Relaxed crystal structures

LiCu3 (Pmmn), relaxed in r2SCAN:
{"group": "Pmmn", "origin": 2, "cell": {"a": 4.179, "b": 5.036, "c": 4.421}, "sites": [["Cu", "2a", 0.25, 0.25, 0.1783], ["Cu", "4e", 0.25, 0.0002, 0.6675], ["Li", "2b", 0.25, 0.75, 0.1648]]}

LiCu3 (Pm-3m), relaxed in r2SCAN:
{"group": "Pm-3m", "cell": {"a": 3.586}, "sites": [["Li", "1a", 0, 0, 0], ["Cu", "3c", 0, 0.5, 0.5]]}

LiCu3 (P63/mmc), relaxed in r2SCAN:
{"group": "P6_3/mmc", "cell": {"a": 5.066, "c": 12.477}, "sites": [["Li", "2b", 0, 0, 0.25], ["Li", "4f", "1/3", "2/3", 0.0853], ["Cu", "6h", 0.502, 0.004, 0.25], ["Cu", "12k", 0.8333, 0.6666, 0.0827]]}

LiCu3 (P63/mmc), relaxed in r2SCAN:
{"group": "P6_3/mmc", "cell": {"a": 5.066, "c": 16.628}, "sites": [["Li", "2a", 0, 0, 0], ["Li", "4f", "1/3", "2/3", 0.1266], ["Li", "2d", "1/3", "2/3", 0.75], ["Cu", "6g", 0.5, 0, 0], ["Cu", "12k", 0.8333, 0.6666, 0.1243], ["Cu", "6h", 0.1644, 0.3288, 0.25]]}

CaCu3 (R-3m), relaxed in r2SCAN:
{"group": "R-3m", "cell": {"a": 5.139, "c": 24.882}, "sites": [["Ca", "3a", 0, 0, 0], ["Ca", "6c", 0, 0, 0.141], ["Cu", "3b", 0, 0, 0.5], ["Cu", "6c", 0, 0, 0.332], ["Cu", "18h", 0.4984, 0.5016, 0.0806]]}

MgCu3 (R3m), relaxed in r2SCAN:
{"group": "R3m", "cell": {"a": 4.861, "c": 23.821}, "sites": [["Mg", "3a", 0, 0, 0.3115], ["Mg", "3a", 0, 0, 0.6927], ["Mg", "3a", 0, 0, 0.8205], ["Cu", "3a", 0, 0, 0.1905], ["Cu", "3a", 0, 0, 0.0045], ["Cu", "3a", 0, 0, 0.5047], ["Cu", "9b", 0.4999, 0.5001, 0.2536], ["Cu", "9b", 0.4994, 0.5006, 0.7555]]}

MgCu3 (R-3m), relaxed in r2SCAN:
{"group": "R-3m", "cell": {"a": 4.859, "c": 47.668}, "sites": [["Cu", "6c", 0, 0, 0.0278], ["Mg", "6c", 0, 0, 0.22], ["Mg", "6c", 0, 0, 0.2838], ["Mg", "6c", 0, 0, 0.4682], ["Cu", "6c", 0, 0, 0.1242], ["Cu", "6c", 0, 0, 0.3742], ["Cu", "9e", 0.5, 0, 0], ["Cu", "9d", 0.5, 0, 0.5], ["Cu", "18h", 0.5009, 0.4991, 0.2515]]}

MgCu3 (P-4m2), relaxed in r2SCAN:
{"group": "P-4m2", "cell": {"a": 4.855, "c": 6.882}, "sites": [["Cu", "1a", 0, 0, 0], ["Mg", "1c", 0.5, 0.5, 0.5], ["Mg", "2g", 0, 0.5, 0.2344], ["Cu", "4j", 0.2482, 0, 0.3727], ["Cu", "4k", 0.2485, 0.5, 0.8759]]}

MgCu3 (R-3m), relaxed in r2SCAN:
{"group": "R-3m", "cell": {"a": 4.893, "c": 23.923}, "sites": [["Mg", "3a", 0, 0, 0], ["Mg", "6c", 0, 0, 0.1429], ["Cu", "3b", 0, 0, 0.5], ["Cu", "6c", 0, 0, 0.3334], ["Cu", "18h", 0.5015, 0.4985, 0.0841]]}

LiCu3 (P63/mmc), relaxed in PBEsol:
{"group": "P6_3/mmc", "cell": {"a": 5.043, "c": 16.553}, "sites": [["Li", "2a", 0, 0, 0], ["Li", "4f", "1/3", "2/3", 0.1264], ["Li", "2d", "1/3", "2/3", 0.75], ["Cu", "6g", 0.5, 0, 0], ["Cu", "12k", 0.8333, 0.6666, 0.1244], ["Cu", "6h", 0.1648, 0.3296, 0.25]]}
